Relaxed surfaces of Lu2SSe2 (Fddd)

Miller indices refer to the conventional cell with roughly a = 11.1 Å, b = 7.8 Å, c = 23.5 Å. A slab's termination, or an adsorbate's site, needn't be the most stable one. Unless it was free, the lattice is the bulk crystal's, which may come from another functional.

A (100) slab (16 Lu, 8 S and 16 Se atoms), relaxed in r2SCAN+rVV10:
40
Lattice="8.0354 0 0 -4.0177 11.8315 0 0 0 23.4894" pbc="T T F"
Se 2.87 1.07 7.365
Se 3.156 4.845 7.365
Se 7.142 1.097 7.61
Se -1.115 4.819 7.61
S -1.254 8.861 7.699
S 3.263 8.886 7.699
Lu 4.972 6.946 7.775
Lu -2.963 10.801 7.775
Lu 4.9 2.835 7.903
Lu 1.126 3.081 7.903
Se 0.954 6.914 10.322
Lu 2.995 8.833 10.281
Lu -0.987 8.914 10.281
Se 1.055 10.834 10.322
Lu 7.05 0.998 10.402
Lu -1.023 4.918 10.402
S 5.197 2.941 10.464
S 0.829 2.975 10.464
Se 5.06 6.919 10.471
Se -3.051 10.828 10.471
Se 3.051 1.003 13.019
Se 2.975 4.913 13.019
S -0.829 8.857 13.025
S 2.838 8.89 13.025
Lu 1.023 6.913 13.087
Lu 0.986 10.834 13.087
Se 6.981 0.998 13.167
Lu 0.987 2.918 13.208
Lu 5.04 2.998 13.208
Se -0.954 4.918 13.167
Lu -1.126 8.751 15.586
Lu 3.135 8.996 15.586
Lu 2.963 1.03 15.715
Lu 3.063 4.885 15.715
S 4.772 2.945 15.791
S 1.254 2.97 15.791
Se 1.115 7.013 15.88
Se 0.894 10.735 15.88
Se 4.879 6.986 16.124
Se -2.87 10.761 16.124

A (012) slab (32 Lu, 16 S and 32 Se atoms), relaxed in r2SCAN+rVV10:
80
Lattice="10.7638 0 0 5.3819 14.3022 0 0 0 28.0943" pbc="T T F"
Se 4.134 0.345 7.062
Se 9.265 0.688 7.645
Lu 6.574 0.412 7.939
S 12.122 12.234 8.197
Lu 9.455 12.329 8.334
S 6.679 12.169 8.364
Lu 14.708 12.375 8.41
Se 9.443 9.625 8.797
Se 6.663 6.827 8.86
Se 3.997 9.627 8.875
Lu 6.778 9.577 9.033
Se 12.086 6.778 9.418
Lu 4.02 6.898 9.511
S 4.086 4.31 9.61
S 9.429 4.091 9.986
Lu 12.28 4.172 10.009
Lu 6.657 4.4 10.053
Lu 9.399 1.474 10.308
Se 1.416 1.395 10.432
Se 6.597 1.616 10.38
Lu 6.741 12.92 10.937
Se 9.494 12.869 11.02
Se 14.737 12.959 11.028
Lu 9.466 10.099 11.485
S 6.731 10.285 11.509
Lu 4.036 10.231 11.64
S 12.134 10.063 11.732
Lu 12.108 7.425 12.104
Se 9.342 7.392 12.21
Se 4.147 7.494 12.158
Lu 9.431 4.609 12.601
Se 6.659 4.611 12.729
Se 12.202 4.63 12.666
S 9.409 1.983 12.973
Lu 6.728 1.816 13.173
Lu 1.341 1.889 13.184
S 4.031 1.777 13.358
Se 6.657 13.472 13.7
Lu 9.426 13.443 13.764
Se 12.179 13.424 13.84
Lu 12.102 10.646 14.33
Se 9.349 10.665 14.255
Se 4.107 10.618 14.394
S 12.115 8.011 14.737
Lu 4.041 7.899 14.911
Lu 9.417 7.971 14.921
S 6.736 7.805 15.122
Se 3.944 5.158 15.428
Se 9.486 5.177 15.366
Lu 6.714 5.179 15.493
Se 1.235 2.294 15.936
Se 6.803 2.396 15.884
Lu 4.037 2.363 15.99
S 9.393 14.027 16.363
Lu 6.728 13.858 16.454
S 14.797 13.805 16.585
Lu 12.062 13.991 16.61
Se 6.791 11.131 17.066
Se 12.033 11.221 17.075
Lu 14.786 11.17 17.157
Se 9.549 8.172 17.715
Se 3.966 8.392 17.663
Lu 6.747 8.314 17.787
Lu 9.488 5.387 18.041
Lu 3.865 5.616 18.085
S 6.717 5.697 18.109
S 12.059 5.477 18.485
Lu 1.362 2.89 18.583
Se 4.06 3.009 18.676
Lu 9.368 0.211 19.061
Se 1.385 0.161 19.219
Se 9.483 2.961 19.235
Se 6.702 0.163 19.298
Lu 6.82 11.715 19.684
S 14.849 11.921 19.73
Lu 12.073 11.761 19.76
S 9.406 11.856 19.898
Lu 9.571 9.376 20.155
Se 6.88 9.1 20.449
Se 12.011 9.442 21.033

A (100) slab (24 Lu, 12 S and 24 Se atoms), relaxed in r2SCAN+rVV10 with the first 20 atoms held:
60
Lattice="8.0354 0 0 -4.0177 11.8315 0 0 0 28.8713" pbc="T T F"
Se 3.062 1.015 13.002
Se 2.964 4.901 13.002
Lu 1.004 2.908 13.09
Lu 5.022 3.008 13.09
Lu 1.004 6.928 13.09
S -0.825 8.874 13.09
S 2.834 8.874 13.09
Lu 1.004 10.819 13.09
Se 6.982 1.015 13.178
Se -0.955 4.901 13.178
Se 4.973 6.931 15.693
Se -2.964 10.817 15.693
Lu 3.013 1.012 15.781
S 1.184 2.958 15.781
S 4.843 2.958 15.781
Lu 3.013 4.904 15.781
Lu -1.004 8.824 15.781
Lu 3.013 8.924 15.781
Se 1.053 6.931 15.869
Se 0.955 10.817 15.869
Se 2.87 1.069 7.352
Se 3.157 4.847 7.352
Se 7.144 1.089 7.601
Se -1.117 4.827 7.601
S -1.253 8.86 7.749
S 3.261 8.888 7.749
Lu 4.968 6.956 7.806
Lu -2.959 10.791 7.806
Lu 4.905 2.835 7.864
Lu 1.121 3.081 7.864
Se 0.952 6.917 10.321
Lu 3 8.831 10.348
Lu -0.992 8.916 10.348
Se 1.057 10.83 10.321
Lu 7.039 0.978 10.396
S 5.204 2.944 10.422
S 0.822 2.971 10.422
Lu -1.013 4.938 10.396
Se 5.06 6.91 10.505
Se -3.051 10.837 10.505
Se 7.068 0.994 18.367
Se -1.042 4.922 18.367
S -1.187 8.887 18.449
S 3.196 8.86 18.449
Se 2.961 1.001 18.55
Lu 5.009 2.915 18.523
Lu 1.017 3.001 18.523
Se 3.066 4.915 18.55
Lu 5.03 6.893 18.475
Lu -3.021 10.854 18.475
Lu 2.896 8.751 21.007
Lu -0.888 8.997 21.007
Lu 6.976 1.041 21.065
S 0.756 2.944 21.122
S 5.27 2.972 21.122
Lu -0.95 4.875 21.065
Se 5.135 7.004 21.27
Se -3.126 10.743 21.27
Se 0.861 6.984 21.519
Se 1.148 10.763 21.519
